Relaxed point defects in S3ScIn (P3m1)

Each is one defect in a periodic cell, named by the atoms that it adds and removes. Nearby atoms may have rearranged, and its site needn't be the most stable one. Unless it was free, the lattice is the bulk crystal's, which may come from another functional.

One S vacancy (In10S29Sc10, charge +2), loosely relaxed in r2SCAN+rVV10:
49
Lattice="9.5941 -3.3235 0 5.7565 3.3235 -9.1827 3.8376 6.647 9.1827" pbc="T T T"
S 5.818 3.365 -9.051
Sc 11.441 2.197 -7.947
S 9.568 1.039 -6.477
S 13.376 1.129 -6.464
In 13.512 1.116 -4.009
In 5.807 1.151 -3.993
In 9.604 1.155 -4.022
In 11.512 4.434 -4.001
In 15.382 4.41 -3.979
S 15.7 2.051 -3.534
S 7.704 2.583 -3.525
S 9.356 5.387 -3.463
S 9.597 -1.072 -2.929
S 3.851 2.22 -2.913
S 11.567 2.205 -2.929
S 13.445 5.516 -2.899
In 7.747 4.468 -1.626
S 9.51 3.343 -0.054
S 5.89 3.41 -0.1
S 11.471 6.527 -0.051
S 7.578 0.079 -0.045
S 13.463 3.27 -0.009
S 7.692 6.544 -0.046
S 15.36 6.641 -0.021
S 11.507 -0.083 0.118
S 3.729 0.04 0.127
Sc 3.993 2.297 1.097
Sc 9.388 -1.01 1.153
Sc 11.57 2.166 1.231
Sc 13.455 5.502 1.199
Sc 17.27 5.615 1.231
Sc 11.486 8.633 1.17
Sc 5.722 5.6 1.342
Sc 7.674 2.173 1.358
Sc 9.62 5.511 1.353
S 5.72 1.122 2.719
S 9.596 1.122 2.726
S 3.847 4.401 2.715
S 11.53 4.372 2.729
S 15.37 4.456 2.739
S 9.547 7.727 2.723
S 7.656 4.425 2.787
In 3.835 4.405 5.187
In 7.695 4.435 5.215
In 15.358 4.44 5.175
In 11.519 4.457 5.155
S 11.538 2.244 6.267
S 5.746 5.537 6.275
S 9.619 5.576 6.281

One S vacancy (In10S29Sc10, charge -2), relaxed in r2SCAN+rVV10:
49
Lattice="9.5941 -3.3235 0 5.7565 3.3235 -9.1827 3.8376 6.647 9.1827" pbc="T T T"
Sc 11.515 2.258 -8.092
Sc 7.698 2.209 -7.999
S 9.634 1.213 -6.596
S 13.395 1.175 -6.504
S 7.694 4.483 -6.505
In 9.38 0.75 -4.183
In 13.39 1.058 -4.07
In 11.482 4.339 -4.121
In 7.688 4.423 -4.091
In 5.66 1.112 -4.03
S 11.323 2.065 -3.118
S 3.736 2.203 -3.063
S 15.358 2.282 -3.064
S 13.44 5.482 -3.066
S 9.613 5.588 -3.061
S 7.658 2.231 -3.016
In 10.794 -1.951 -2.103
S 3.799 0.078 -0.1
S 7.735 0.051 -0.065
S 13.414 3.347 -0.118
S 9.612 3.39 -0.068
S 7.7 6.706 -0.053
S 11.513 6.69 -0.058
S 15.375 6.704 -0.106
S 9.591 -3.263 0.029
S 11.478 0.008 -0.049
S 5.772 3.405 -0.036
Sc 7.683 2.306 1.143
Sc 3.881 2.276 1.156
Sc 11.518 2.319 1.157
Sc 9.624 5.607 1.183
Sc 13.478 5.552 1.163
Sc 5.744 5.702 1.216
Sc 9.561 -1.055 1.286
Sc 17.115 5.506 1.276
S 5.772 1.145 2.637
S 3.812 4.469 2.638
S 9.606 1.187 2.679
S 7.681 4.475 2.659
S 11.523 4.465 2.658
S 15.285 4.489 2.684
S 9.601 7.814 2.702
In 9.742 1.23 5.103
In 7.758 4.449 5.078
In 3.979 4.551 5.058
In 11.979 4.868 5.08
S 11.67 2.474 6.065
S 5.881 5.525 6.142
S 9.725 5.498 6.142

One S vacancy (In10S29Sc10, charge +1, atomic moments summing to 0.7 μB), relaxed in r2SCAN+rVV10:
49
Lattice="9.5941 -3.3235 0 5.7565 3.3235 -9.1827 3.8376 6.647 9.1827" pbc="T T T"
S 5.82 3.365 -9.059
Sc 11.443 2.206 -7.98
S 9.579 1.046 -6.499
S 13.364 1.132 -6.506
In 13.492 1.122 -4.05
In 5.814 1.134 -4.007
In 9.591 1.135 -4.045
In 11.521 4.428 -4.018
In 15.372 4.389 -4.001
S 15.665 2.042 -3.595
S 7.704 2.518 -3.496
S 9.376 5.383 -3.505
S 9.602 -1.079 -2.914
S 3.857 2.226 -2.936
S 11.552 2.191 -2.949
S 13.453 5.499 -2.895
In 7.739 4.485 -1.63
S 7.585 0.093 -0.071
S 11.474 6.527 -0.054
S 13.46 3.283 -0.001
S 5.859 3.421 -0.042
S 9.564 3.36 0.003
S 7.692 6.563 0.01
S 15.347 6.634 -0.037
S 11.513 -0.078 0.132
S 3.723 0.056 0.132
Sc 9.386 -1.001 1.133
Sc 11.555 2.178 1.241
Sc 3.996 2.311 1.153
Sc 13.455 5.502 1.197
Sc 17.268 5.606 1.225
Sc 11.488 8.632 1.158
Sc 7.683 2.201 1.337
Sc 9.622 5.515 1.375
Sc 5.72 5.609 1.357
S 5.756 1.11 2.702
S 9.591 1.12 2.711
S 3.852 4.43 2.73
S 9.55 7.745 2.716
S 7.66 4.429 2.806
S 11.538 4.385 2.762
S 15.367 4.474 2.753
In 3.846 4.398 5.194
In 7.689 4.414 5.227
In 11.522 4.441 5.185
In 15.359 4.436 5.185
S 11.525 2.217 6.273
S 5.754 5.537 6.291
S 9.606 5.563 6.288

One S vacancy (In10S29Sc10, charge -1, atomic moments summing to 0.7 μB), loosely relaxed in r2SCAN+rVV10:
49
Lattice="9.5941 -3.3235 0 5.7565 3.3235 -9.1827 3.8376 6.647 9.1827" pbc="T T T"
Sc 11.517 2.241 -8.053
Sc 7.655 2.176 -7.9
S 9.621 1.187 -6.537
S 13.384 1.164 -6.522
S 7.662 4.493 -6.47
In 9.515 0.642 -4.106
In 5.688 1.096 -4.062
In 13.423 1.102 -4.073
In 11.482 4.34 -4.107
In 7.699 4.381 -4.058
S 3.69 2.178 -3.236
S 7.705 2.145 -3.051
S 11.372 2.072 -3.082
S 13.42 5.523 -3.055
S 15.377 2.289 -3.049
S 9.618 5.578 -3.023
In 1.812 1.105 -1.62
S 11.475 -0.01 -0.057
S 3.73 0.104 -0.076
S 9.595 3.385 -0.088
S 13.381 3.354 -0.135
S 7.67 6.714 -0.097
S 11.49 6.748 -0.077
S 15.35 6.743 -0.125
S 9.618 -3.224 -0.013
S 7.696 0.05 -0.047
S 5.722 3.392 -0.044
Sc 7.656 2.322 1.131
Sc 9.589 5.614 1.141
Sc 13.456 5.565 1.133
Sc 3.876 2.33 1.245
Sc 11.499 2.354 1.159
Sc 17.07 5.498 1.234
Sc 5.72 5.712 1.193
Sc 9.525 -1.017 1.304
S 7.664 4.484 2.618
S 11.496 4.498 2.639
S 15.259 4.508 2.62
S 5.753 1.148 2.653
S 9.584 1.209 2.679
S 3.778 4.502 2.651
S 9.54 7.811 2.667
In 7.756 4.456 5.045
In 9.717 1.242 5.111
In 3.938 4.506 5.089
In 11.988 4.78 5.068
S 5.852 5.78 5.779
S 11.66 2.453 6.102
S 9.729 5.49 6.105

One Sc vacancy (In10S30Sc9, charge -3), relaxed in r2SCAN+rVV10:
49
Lattice="9.5941 -3.3235 0 5.7565 3.3235 -9.1827 3.8376 6.647 9.1827" pbc="T T T"
Sc 11.582 2.263 -7.957
Sc 7.609 2.288 -7.944
S 7.653 4.468 -6.49
S 9.58 1.139 -6.386
S 13.431 1.125 -6.446
In 13.412 1.085 -4.09
In 7.689 4.413 -4.14
In 5.762 1.095 -3.972
In 9.599 1.09 -3.989
In 11.501 4.405 -4.04
S 15.359 2.209 -2.98
S 3.848 2.217 -2.865
S 7.681 2.238 -2.897
S 11.525 2.209 -2.88
S 9.58 5.513 -2.903
S 13.436 5.503 -2.919
S 9.589 -1.118 -2.819
S 7.499 0.097 -0.074
S 11.702 0.133 -0.085
S 9.587 9.774 -0.055
S 3.814 -0.006 0.034
S 9.621 3.357 0.037
S 5.787 3.377 0.072
S 13.473 3.38 0.098
S 7.683 6.633 0.09
S 11.54 6.619 0.091
S 15.344 6.644 0.055
Sc 7.696 2.129 1.206
Sc 11.506 2.142 1.229
Sc 3.764 2.247 1.194
Sc 5.765 5.546 1.28
Sc 9.603 5.535 1.274
Sc 13.455 5.567 1.313
Sc 17.339 5.613 1.25
S 9.6 1.087 2.686
S 5.745 1.139 2.75
S 3.836 4.433 2.794
S 7.676 4.421 2.775
S 11.518 4.432 2.81
S 15.361 4.434 2.828
S 9.586 7.754 2.808
In 9.589 1.104 5.036
In 3.824 4.416 5.194
In 7.677 4.405 5.167
In 11.524 4.411 5.21
In 15.35 4.423 5.229
S 11.476 2.177 6.294
S 5.761 5.504 6.31
S 9.586 5.512 6.313

One Sc vacancy (In10S30Sc9, charge -2, atomic moments summing to 0.6 μB), loosely relaxed in r2SCAN+rVV10:
49
Lattice="9.5941 -3.3235 0 5.7565 3.3235 -9.1827 3.8376 6.647 9.1827" pbc="T T T"
Sc 11.562 2.232 -7.924
Sc 7.647 2.273 -7.933
S 13.455 1.131 -6.478
S 7.644 4.477 -6.522
S 9.58 1.131 -6.387
In 7.685 4.413 -4.161
In 13.418 1.083 -4.114
In 5.762 1.091 -3.977
In 9.6 1.088 -3.981
In 11.504 4.404 -4.022
S 15.359 2.201 -2.997
S 3.845 2.222 -2.882
S 7.68 2.241 -2.909
S 11.536 2.196 -2.889
S 9.57 5.503 -2.912
S 13.44 5.497 -2.909
S 9.587 -1.12 -2.824
S 7.527 0.095 -0.065
S 11.694 0.12 -0.076
S 9.584 9.792 -0.051
S 3.848 -0.007 0.033
S 9.618 3.364 0.04
S 5.791 3.368 0.064
S 13.459 3.36 0.089
S 7.681 6.645 0.08
S 11.529 6.637 0.077
S 15.336 6.641 0.056
Sc 3.796 2.231 1.224
Sc 7.704 2.18 1.239
Sc 11.496 2.176 1.254
Sc 5.76 5.549 1.285
Sc 9.597 5.548 1.278
Sc 13.438 5.559 1.301
Sc 17.298 5.591 1.271
S 9.595 1.083 2.678
S 5.756 1.13 2.761
S 3.834 4.437 2.792
S 7.672 4.441 2.786
S 11.51 4.441 2.806
S 15.347 4.436 2.819
S 9.589 7.767 2.802
In 9.587 1.102 5.038
In 3.828 4.41 5.195
In 7.674 4.4 5.185
In 11.525 4.405 5.212
In 15.348 4.421 5.227
S 11.478 2.172 6.29
S 5.756 5.508 6.315
S 9.59 5.514 6.314

One In vacancy (In9S30Sc10, charge -3), relaxed in r2SCAN+rVV10:
49
Lattice="9.5941 -3.3235 0 5.7565 3.3235 -9.1827 3.8376 6.647 9.1827" pbc="T T T"
S 5.755 3.319 -9.151
Sc 11.541 2.231 -7.901
Sc 7.691 2.33 -7.843
S 9.615 1.098 -6.401
S 13.424 1.093 -6.398
S 7.683 4.437 -6.428
In 13.569 1.147 -3.965
In 5.878 1.211 -3.978
In 9.503 1.218 -3.97
In 15.362 4.255 -3.986
In 11.385 4.451 -3.96
S 9.596 -1.098 -2.957
S 15.523 2.1 -2.99
S 7.682 2.385 -2.971
S 9.442 5.422 -2.977
S 13.439 5.514 -2.973
S 3.827 2.189 -2.942
S 11.543 2.188 -2.944
S 3.879 -0.012 0.037
S 11.52 0.029 0.03
S 9.607 3.334 0.045
S 13.421 3.351 0.044
S 7.675 6.67 0.039
S 15.366 6.661 0.046
S 7.709 -0.028 0.071
S 5.734 3.302 0.06
S 11.528 6.696 0.062
Sc 7.664 2.192 1.226
Sc 5.74 5.517 1.211
Sc 9.606 5.57 1.219
Sc 13.423 5.58 1.246
Sc 9.693 -1.154 1.336
Sc 3.752 2.163 1.33
Sc 11.507 2.215 1.26
Sc 17.287 5.557 1.264
S 7.673 4.442 2.726
S 15.34 4.424 2.731
S 5.78 1.114 2.782
S 9.588 1.143 2.768
S 3.84 4.467 2.766
S 11.505 4.452 2.752
S 9.574 7.739 2.773
In 7.672 4.405 5.136
In 15.349 4.425 5.135
In 3.793 4.247 5.195
In 11.514 4.413 5.164
S 11.504 2.199 6.232
S 5.732 5.515 6.207
S 9.586 5.546 6.218

One In vacancy (In9S30Sc10, charge -2, atomic moments summing to 0.6 μB), relaxed in r2SCAN+rVV10:
49
Lattice="9.5941 -3.3235 0 5.7565 3.3235 -9.1827 3.8376 6.647 9.1827" pbc="T T T"
S 5.785 3.332 -9.107
Sc 11.529 2.233 -7.88
Sc 7.672 2.251 -7.809
S 9.614 1.095 -6.378
S 13.414 1.101 -6.409
S 7.668 4.476 -6.43
In 13.543 1.119 -3.97
In 5.874 1.192 -3.953
In 15.364 4.259 -3.997
In 11.41 4.437 -3.961
In 9.51 1.198 -3.938
S 6.037 5.339 -3.202
S 9.409 5.382 -3.066
S 13.449 5.489 -2.955
S 9.596 -1.122 -2.941
S 3.816 2.174 -2.931
S 11.56 2.18 -2.925
S 7.683 2.358 -2.94
S 5.733 3.33 0.04
S 9.608 3.351 0.031
S 13.432 3.363 0.02
S 7.681 6.68 0.025
S 15.361 6.678 0.047
S 3.824 0.022 0.108
S 7.681 -0.013 0.062
S 11.52 0.021 0.056
S 11.523 6.701 0.058
Sc 7.672 2.218 1.219
Sc 11.512 2.244 1.25
Sc 5.747 5.549 1.212
Sc 9.594 5.568 1.23
Sc 9.626 -1.102 1.323
Sc 3.812 2.239 1.34
Sc 13.434 5.579 1.25
Sc 17.274 5.558 1.265
S 7.668 4.445 2.726
S 15.343 4.435 2.735
S 5.795 1.133 2.777
S 9.592 1.163 2.751
S 3.844 4.501 2.762
S 11.509 4.459 2.75
S 9.557 7.74 2.79
In 7.68 4.385 5.138
In 15.341 4.399 5.144
In 3.8 4.25 5.195
In 11.512 4.4 5.167
S 11.504 2.183 6.24
S 5.739 5.487 6.221
S 9.581 5.527 6.232

One interstitial S atom (In10S31Sc10, charge -2), loosely relaxed in r2SCAN+rVV10:
51
Lattice="9.5941 -3.3235 0 5.7565 3.3235 -9.1827 3.8376 6.647 9.1827" pbc="T T T"
S 5.728 3.334 -8.968
Sc 11.372 2.268 -8.058
Sc 7.493 2.305 -7.527
S 13.028 1.391 -6.408
S 8.076 4.773 -6.447
S 9.511 1.125 -6.332
S 5.812 3.248 -5.502
In 11.507 4.389 -4.137
In 13.544 1.039 -4.025
In 5.786 1.17 -4
In 7.626 4.354 -4.037
In 15.361 4.415 -3.971
In 9.655 1.096 -3.92
S 9.62 5.511 -2.957
S 13.397 5.552 -2.981
S 9.567 -1.159 -2.873
S 11.593 2.236 -2.91
S 3.786 2.167 -2.776
S 7.763 2.16 -2.77
S 15.385 2.264 -2.801
S 9.647 3.212 -0.061
S 5.878 3.405 -0.09
S 11.416 -0.012 0.034
S 13.453 3.37 0.02
S 7.712 -0.066 0.059
S 3.645 -0.016 0.051
S 15.403 6.601 0.128
S 7.706 6.781 0.062
S 11.548 6.77 0.111
Sc 3.907 2.289 1.036
Sc 9.624 5.447 1.059
Sc 7.704 2.167 1.173
Sc 11.553 2.179 1.208
Sc 5.822 5.605 1.184
Sc 13.418 5.589 1.263
Sc 9.573 -1.177 1.509
Sc 17.354 5.607 1.589
S 5.752 1.189 2.639
S 7.659 4.347 2.656
S 11.526 4.356 2.706
S 3.927 4.495 2.663
S 9.609 1.143 2.793
S 15.325 4.443 2.835
S 9.508 7.192 2.775
In 3.841 4.37 5.063
In 7.703 4.439 5.056
In 11.503 4.437 5.107
In 15.356 4.392 5.246
S 11.57 2.213 6.233
S 5.757 5.449 6.237
S 9.588 5.501 6.264

One interstitial S atom (In10S31Sc10, charge -1, atomic moments summing to 0.7 μB), relaxed in r2SCAN+rVV10:
51
Lattice="9.5941 -3.3235 0 5.7565 3.3235 -9.1827 3.8376 6.647 9.1827" pbc="T T T"
S 15.296 0.004 -8.996
Sc 11.456 2.267 -7.946
Sc 7.702 2.474 -7.758
S 7.831 4.869 -6.482
S 13.326 1.262 -6.438
S 9.584 1.225 -6.332
S 6.267 2.573 -5.551
In 13.626 0.974 -4.068
In 7.728 4.209 -4.067
In 11.622 4.368 -4.132
In 15.436 4.37 -4.074
In 9.721 1.066 -3.905
In 5.921 1.052 -3.598
S 11.701 2.199 -2.957
S 9.683 5.454 -3.017
S 13.513 5.53 -3.012
S 9.735 -1.206 -2.916
S 15.478 2.175 -2.943
S 3.846 2.195 -2.758
S 7.947 2.154 -2.574
S 11.46 0.118 -0.053
S 5.787 3.442 -0.102
S 7.645 -0.024 -0.029
S 3.808 0.07 0.001
S 9.586 3.425 0.013
S 13.354 3.476 -0.002
S 7.623 6.767 0.036
S 15.311 6.66 0.118
S 11.322 6.865 0.279
Sc 7.649 2.221 1.115
Sc 3.854 2.361 1.086
Sc 9.584 -1.037 1.224
Sc 11.468 2.309 1.209
Sc 5.673 5.655 1.156
Sc 9.428 5.566 1.319
Sc 13.288 5.681 1.278
Sc 17.192 5.547 1.451
S 5.726 1.196 2.644
S 9.54 1.188 2.698
S 7.471 4.305 2.655
S 3.819 4.545 2.657
S 15.083 4.503 2.74
S 11.39 4.476 2.786
S 8.591 7.076 3.27
In 7.817 4.45 5.039
In 3.938 4.334 5.057
In 15.539 4.35 5.099
In 11.645 4.367 5.178
S 11.626 2.117 6.223
S 5.849 5.455 6.2
S 9.702 5.356 6.386

One interstitial Sc atom (In10S30Sc11, charge +3), relaxed in r2SCAN+rVV10:
51
Lattice="9.5941 -3.3235 0 5.7565 3.3235 -9.1827 3.8376 6.647 9.1827" pbc="T T T"
Sc 7.663 2.178 -8.105
Sc 11.484 2.217 -7.988
S 7.628 4.42 -6.75
S 9.553 1.153 -6.475
S 13.444 1.174 -6.468
In 7.703 4.417 -4.437
In 13.422 1.047 -4.054
In 9.668 1.086 -4.066
In 5.724 1.077 -3.993
In 11.573 4.381 -4.034
In 15.37 4.474 -4.008
S 15.473 2.141 -3.058
S 7.707 2.328 -3.051
S 9.512 5.459 -3.048
S 9.592 -1.071 -2.863
S 3.856 2.219 -2.854
S 11.551 2.197 -2.896
S 13.432 5.48 -2.845
Sc 7.707 4.453 -1.169
S 3.854 -0.001 -0.092
S 11.527 0.076 -0.064
S 7.627 0.109 0.002
S 5.865 3.407 0.046
S 11.467 6.543 0.032
S 15.355 6.632 0.013
S 13.488 3.296 0.091
S 9.513 3.378 0.084
S 7.687 6.552 0.084
Sc 9.547 -1.083 1.067
Sc 3.789 2.184 1.109
Sc 11.587 2.182 1.277
Sc 13.443 5.551 1.267
Sc 17.26 5.643 1.276
Sc 7.668 2.125 1.467
Sc 5.687 5.602 1.495
Sc 9.684 5.585 1.503
S 5.647 1.104 2.736
S 9.639 1.053 2.753
S 3.804 4.336 2.771
S 11.558 4.386 2.816
S 15.368 4.497 2.827
S 9.601 7.846 2.766
S 7.669 4.426 2.884
In 11.518 4.437 5.241
In 3.816 4.473 5.195
In 7.683 4.416 5.301
In 15.347 4.411 5.262
S 11.504 2.204 6.341
S 5.724 5.508 6.353
S 9.618 5.553 6.356
S 13.369 3.301 9.112

One interstitial Sc atom (In10S30Sc11, charge +2, atomic moments summing to 0.7 μB), loosely relaxed in r2SCAN+rVV10:
51
Lattice="9.5941 -3.3235 0 5.7565 3.3235 -9.1827 3.8376 6.647 9.1827" pbc="T T T"
Sc 7.653 2.166 -8.088
Sc 11.483 2.208 -7.982
S 7.639 4.419 -6.727
S 9.556 1.153 -6.463
S 13.447 1.157 -6.461
In 7.698 4.405 -4.41
In 13.43 1.046 -4.048
In 5.745 1.088 -4.001
In 9.66 1.09 -4.047
In 11.568 4.386 -4.038
In 15.364 4.462 -3.992
S 9.516 5.478 -3.057
S 15.474 2.135 -3.044
S 7.718 2.334 -3.022
S 9.601 -1.07 -2.851
S 11.562 2.204 -2.895
S 13.424 5.49 -2.855
S 3.858 2.218 -2.848
Sc 7.733 4.466 -1.158
S 3.852 0 -0.072
S 7.632 0.09 0.01
S 11.524 0.071 -0.05
S 11.485 6.557 0.013
S 15.348 6.628 0.027
S 9.529 3.319 0.05
S 13.473 3.312 0.081
S 5.862 3.402 0.051
S 7.654 6.589 0.064
Sc 9.556 -1.084 1.09
Sc 3.793 2.203 1.115
Sc 11.564 2.217 1.282
Sc 13.432 5.551 1.277
Sc 17.271 5.604 1.276
Sc 9.654 5.568 1.428
Sc 7.675 2.131 1.452
Sc 5.687 5.611 1.461
S 5.659 1.101 2.734
S 9.634 1.057 2.766
S 3.801 4.352 2.758
S 11.525 4.396 2.805
S 15.361 4.491 2.834
S 9.592 7.806 2.75
S 7.662 4.424 2.863
In 11.527 4.443 5.233
In 3.818 4.492 5.182
In 7.696 4.418 5.278
In 15.349 4.41 5.268
S 11.502 2.204 6.343
S 5.739 5.501 6.348
S 9.615 5.553 6.352
S 13.376 3.308 9.123

One interstitial In atom (In11S30Sc10, charge +3), relaxed in r2SCAN+rVV10:
51
Lattice="9.5941 -3.3235 0 5.7565 3.3235 -9.1827 3.8376 6.647 9.1827" pbc="T T T"
Sc 7.654 2.17 -8.124
Sc 11.478 2.221 -7.994
S 7.615 4.413 -6.782
S 9.547 1.158 -6.487
S 13.443 1.187 -6.475
In 7.71 4.405 -4.472
In 13.424 1.043 -4.061
In 9.668 1.082 -4.081
In 5.722 1.073 -4.001
In 11.575 4.369 -4.041
In 15.371 4.481 -4.009
S 15.491 2.133 -3.09
S 7.708 2.331 -3.073
S 9.499 5.453 -3.07
S 9.593 -1.06 -2.853
S 3.861 2.22 -2.854
S 11.551 2.187 -2.902
S 13.427 5.467 -2.842
In 7.716 4.459 -1.169
S 3.848 -0.011 -0.109
S 11.53 0.085 -0.069
S 7.618 0.123 -0.004
S 11.462 6.53 0.027
S 15.351 6.634 0.014
S 13.501 3.292 0.102
S 5.852 3.406 0.086
S 9.547 3.361 0.112
S 7.691 6.584 0.125
Sc 9.545 -1.068 1.05
Sc 3.775 2.17 1.095
Sc 11.601 2.181 1.291
Sc 13.442 5.548 1.272
Sc 17.261 5.663 1.281
Sc 7.666 2.13 1.471
Sc 5.701 5.607 1.51
Sc 9.682 5.578 1.506
S 5.638 1.097 2.733
S 9.64 1.051 2.756
S 3.803 4.328 2.777
S 11.563 4.389 2.831
S 15.37 4.508 2.844
S 9.603 7.851 2.763
S 7.674 4.423 2.899
In 3.808 4.48 5.198
In 7.681 4.411 5.317
In 11.523 4.437 5.255
In 15.343 4.409 5.277
S 11.499 2.203 6.354
S 5.719 5.502 6.362
S 9.619 5.556 6.36
S 13.362 3.312 9.1

One interstitial In atom (In11S30Sc10, charge +1), relaxed in r2SCAN+rVV10:
51
Lattice="9.5941 -3.3235 0 5.7565 3.3235 -9.1827 3.8376 6.647 9.1827" pbc="T T T"
Sc 7.672 2.199 -8.057
Sc 11.508 2.223 -8.072
S 13.417 1.162 -6.558
S 7.637 4.411 -6.605
S 9.605 1.149 -6.546
In 13.337 1.072 -4.156
In 7.675 4.426 -4.231
In 9.591 1.021 -4.148
In 11.601 4.376 -4.081
In 5.733 1.026 -4.04
S 15.279 2.198 -3.152
S 7.69 2.182 -3.1
S 9.648 5.521 -3.115
S 11.461 2.165 -2.972
S 3.882 2.247 -2.927
S 9.611 -1.091 -2.849
S 13.444 5.47 -2.845
In 7.687 4.454 -1.23
S 3.833 0.029 -0.077
S 7.687 0.106 -0.027
S 11.549 0.061 -0.019
S 11.467 6.574 0.042
S 15.34 6.615 -0.033
S 13.488 3.308 0.096
S 5.788 3.384 0.179
S 9.611 3.383 0.192
S 7.676 6.607 0.202
Sc 9.589 -1.087 1.108
Sc 3.79 2.184 1.208
Sc 13.44 5.551 1.25
Sc 17.261 5.623 1.241
Sc 11.571 2.204 1.284
Sc 7.681 2.154 1.424
Sc 5.698 5.6 1.497
Sc 9.666 5.58 1.496
S 5.71 1.051 2.698
S 9.643 1.059 2.736
S 9.59 7.851 2.74
S 3.803 4.387 2.792
S 15.356 4.519 2.842
S 7.67 4.42 2.916
S 11.568 4.423 2.864
In 9.6 1.161 5.136
In 3.866 4.496 5.196
In 7.657 4.393 5.326
In 11.528 4.418 5.284
In 15.364 4.42 5.265
S 11.504 2.172 6.34
S 5.747 5.546 6.389
S 9.595 5.522 6.363
S 13.402 3.317 9.123

One interstitial In atom (In11S30Sc10, charge +2, atomic moments summing to 0.7 μB), relaxed in r2SCAN+rVV10:
51
Lattice="9.5941 -3.3235 0 5.7565 3.3235 -9.1827 3.8376 6.647 9.1827" pbc="T T T"
Sc 7.663 2.184 -8.102
Sc 11.493 2.225 -8.04
S 7.626 4.413 -6.709
S 9.574 1.157 -6.521
S 13.43 1.182 -6.523
In 7.686 4.408 -4.373
In 9.635 1.055 -4.117
In 13.384 1.057 -4.114
In 11.578 4.372 -4.062
In 5.73 1.053 -4.018
In 15.359 4.466 -4.023
S 15.391 2.15 -3.113
S 7.704 2.261 -3.085
S 9.56 5.473 -3.089
S 9.599 -1.073 -2.852
S 3.87 2.233 -2.891
S 11.513 2.176 -2.937
S 13.43 5.461 -2.843
In 7.711 4.458 -1.172
S 3.841 0.013 -0.101
S 7.651 0.121 -0.021
S 11.538 0.079 -0.047
S 11.464 6.549 0.031
S 15.344 6.627 -0.015
S 13.495 3.3 0.1
S 5.823 3.397 0.137
S 9.587 3.371 0.163
S 7.687 6.603 0.173
Sc 9.565 -1.074 1.071
Sc 3.785 2.183 1.145
Sc 11.586 2.194 1.293
Sc 13.441 5.551 1.26
Sc 17.26 5.647 1.259
Sc 7.675 2.142 1.453
Sc 5.699 5.608 1.508
Sc 9.678 5.582 1.509
S 5.671 1.076 2.713
S 9.644 1.051 2.749
S 3.805 4.355 2.786
S 15.362 4.52 2.845
S 9.601 7.858 2.753
S 7.674 4.425 2.911
S 11.57 4.408 2.852
In 3.832 4.474 5.2
In 7.67 4.398 5.326
In 11.524 4.422 5.276
In 15.353 4.414 5.272
S 11.498 2.18 6.348
S 5.727 5.52 6.373
S 9.607 5.541 6.363
S 13.379 3.316 9.105

S in place of one Sc atom (In10S31Sc9, charge +1), loosely relaxed in r2SCAN+rVV10:
50
Lattice="9.5941 -3.3235 0 5.7565 3.3235 -9.1827 3.8376 6.647 9.1827" pbc="T T T"
Sc 7.775 2.264 -7.865
Sc 11.542 2.124 -7.838
S 13.349 1.033 -6.374
S 9.595 1.053 -6.437
S 7.836 4.366 -6.368
In 5.741 1.11 -4.043
In 9.584 1.106 -4.02
In 13.414 1.081 -3.987
In 7.693 4.399 -3.98
In 11.514 4.4 -3.976
In 15.352 4.431 -3.964
S 9.597 -1.125 -2.953
S 3.812 2.173 -2.894
S 7.658 2.168 -2.884
S 11.491 2.183 -2.866
S 15.352 2.188 -2.9
S 9.604 5.544 -2.887
S 13.417 5.54 -2.868
S 9.62 -3.019 0.029
S 11.286 -0.145 0.044
S 13.368 3.266 0.008
S 9.59 3.358 0.037
S 7.672 6.72 0.015
S 15.36 6.657 0.007
S 11.494 6.752 0.011
S 7.947 -0.133 0.052
S 3.944 -0.019 0.056
S 5.779 3.248 0.059
S 9.617 -1.1 0.949
Sc 5.739 5.524 1.191
Sc 13.398 5.531 1.166
Sc 9.582 5.614 1.221
Sc 11.443 2.276 1.33
Sc 17.19 5.56 1.315
Sc 3.907 2.125 1.352
Sc 7.749 2.293 1.356
S 3.821 4.426 2.714
S 15.292 4.404 2.699
S 11.503 4.495 2.72
S 9.596 7.814 2.726
S 5.84 1.076 2.783
S 9.6 1.247 2.828
S 7.659 4.507 2.758
In 3.834 4.408 5.128
In 11.515 4.406 5.132
In 15.347 4.415 5.11
In 7.673 4.417 5.179
S 11.547 2.217 6.289
S 5.738 5.538 6.253
S 9.613 5.536 6.252

S in place of one Sc atom (In10S31Sc9, charge -1), loosely relaxed in r2SCAN+rVV10:
50
Lattice="9.5941 -3.3235 0 5.7565 3.3235 -9.1827 3.8376 6.647 9.1827" pbc="T T T"
Sc 7.588 2.307 -7.915
Sc 11.355 2.091 -7.719
S 7.622 4.451 -6.48
S 9.263 1.054 -6.438
S 12.435 0.587 -5.663
In 9.954 1.145 -4.113
In 7.866 4.428 -4.118
In 5.951 1.198 -4.014
In 11.654 4.487 -3.959
In 13.556 1.157 -3.569
S 7.914 2.234 -2.965
S 9.699 5.65 -2.955
S 9.756 -1.048 -2.944
S 15.591 2.315 -2.927
S 13.588 5.632 -2.915
S 4.042 2.137 -2.73
S 11.573 2.373 -2.667
S 11.712 0.058 -0.131
S 5.854 3.201 0.02
S 9.543 3.339 0.026
S 13.421 3.339 -0.038
S 11.393 6.74 0.002
S 18.889 6.724 -0.029
S 7.567 -0.261 0.052
S 3.835 -0.083 0.08
S 15.244 6.659 0.099
S 7.626 6.754 0.068
S 8.793 -1.579 1.132
Sc 11.482 2.101 1.148
Sc 5.72 5.471 1.139
Sc 3.77 2.204 1.194
Sc 13.274 5.509 1.191
Sc 9.505 5.572 1.222
Sc 7.735 2.179 1.324
Sc 17.046 5.605 1.434
S 9.594 1.064 2.707
S 15.128 4.24 2.693
S 3.809 4.388 2.68
S 7.622 4.411 2.736
S 11.41 4.394 2.685
S 5.752 1.059 2.811
S 9.45 7.817 2.774
In 15.583 4.678 5.027
In 9.725 1.208 5.066
In 4.001 4.53 5.074
In 7.793 4.526 5.145
In 11.704 4.521 5.068
S 11.654 2.297 6.189
S 9.761 5.581 6.213
S 5.878 5.695 6.177
